Sr2Hf3O8 (C2/m)

This crystal was built from Ca2Hf3O8 (C2/m; itself a constructed crystal) by replacing Ca by Sr.

Method
Our DFT code relaxed the cell in r2SCAN, with our DFT code's soft PAW datasets, plane waves to 500 eV, Gaussian smearing of 0.02 eV. That geometry also served for the hybrid HSE06 (our DFT code). A copy was also relaxed with PBEsol (our DFT code) and the machine-learned potential SevenNet-l3i5.

Computing times, on virtual CPUs of a shared AMD EPYC server
Method | k-points | One run
r2SCAN (our DFT code) | 5×5×5 | 1.8 min on 1 CPU
PBEsol (our DFT code) | 5×5×5 | 66 s on 1 CPU
r2SCAN+D3(BJ)-ATM (our DFT code) | 5×5×5 | 72 s on 1 CPU
HSE06 (our DFT code) | 3×3×3 | 77 s on 1 CPU
HSE06+BSE (VASP) | 4×4×4 | not given
SevenNet-l3i5 | n/a | under 1 s on 1 CPU
One run is the wall time to compute the 13-atom cell from scratch, at fixed geometry with those k-points, plus any analysis of its bands, orbitals and charges, which differs between methods. The time of a method with +BSE in its name includes its semilocal bands and screening, but not the run whose gap it borrows.

Structure
The crystal is monoclinic, C2/m (No. 12), with a = 11.859 Å, b = 6.516 Å, c = 5.451 Å, β = 110.7°. Its sites are O 4i (0.0961, 0, 0.407), 4i (0.3969, 0, 0.544), 8j (0.3973, 0.283, 0.109); Sr 4i (0.7202, 0, 0.159); Hf 2a (0, 0, 0), 4h (0, 0.263, 1/2). Sr has 6 O at 2.46 to 2.63 Å; Hf has 6 O at 2.04 to 2.21 Å.

Properties
Property | Method and value
Band gap (eV) | r2SCAN gives 4.85, HSE06 gives 5.95, PBEsol gives 4.21
Formation energy (eV/atom) | r2SCAN gives −3.619, PBEsol gives −3.399, SevenNet-l3i5 gives −3.405
Volume per atom (Å³) | r2SCAN gives 15.15, PBEsol gives 14.93, SevenNet-l3i5 gives 15.38
Mean static permittivity | r2SCAN gives 14.2, PBEsol gives 15.0
Bulk modulus (GPa) | PBEsol gives 117, SevenNet-l3i5 gives 110
Harmonic-mean electron mass (m_e) | PBEsol gives 1.223
Harmonic-mean hole mass (m_e) | r2SCAN gives 2.61, PBEsol gives 2.55

In r2SCAN the gap is indirect; the valence edge is mainly O p; the conduction edge is mainly Hf d. Excitons were added by the Bethe-Salpeter equation (HSE06+BSE, in VASP), on PBEsol bands moved rigidly to the gap of HSE06. In tests, such excitons' binding energies lay up to 35% above those of published calculations. The ions are held still. In a polar crystal their screening weakens the real binding, at times severalfold if it is well under 1 eV. The equation's k-mesh and limited bands can put its refractive index 5% off, or 10% near the absorption edge. HSE06's gap is often 1 to 3 eV too narrow in a wide-gap crystal, and about 1 eV in a thin film, which puts the excitons too low by as much, and an index up to 15% too high. In HSE06+BSE, the lowest direct exciton's binding energy is 0.94 eV, the lowest bright exciton's energy is 5.26 eV and the mean refractive index at 589 nm is 1.99. The binding energy counts from the smallest direct gap, and that exciton is dark or weak.

Stability
At 0 K, r2SCAN finds no imaginary vibration at the zone centre.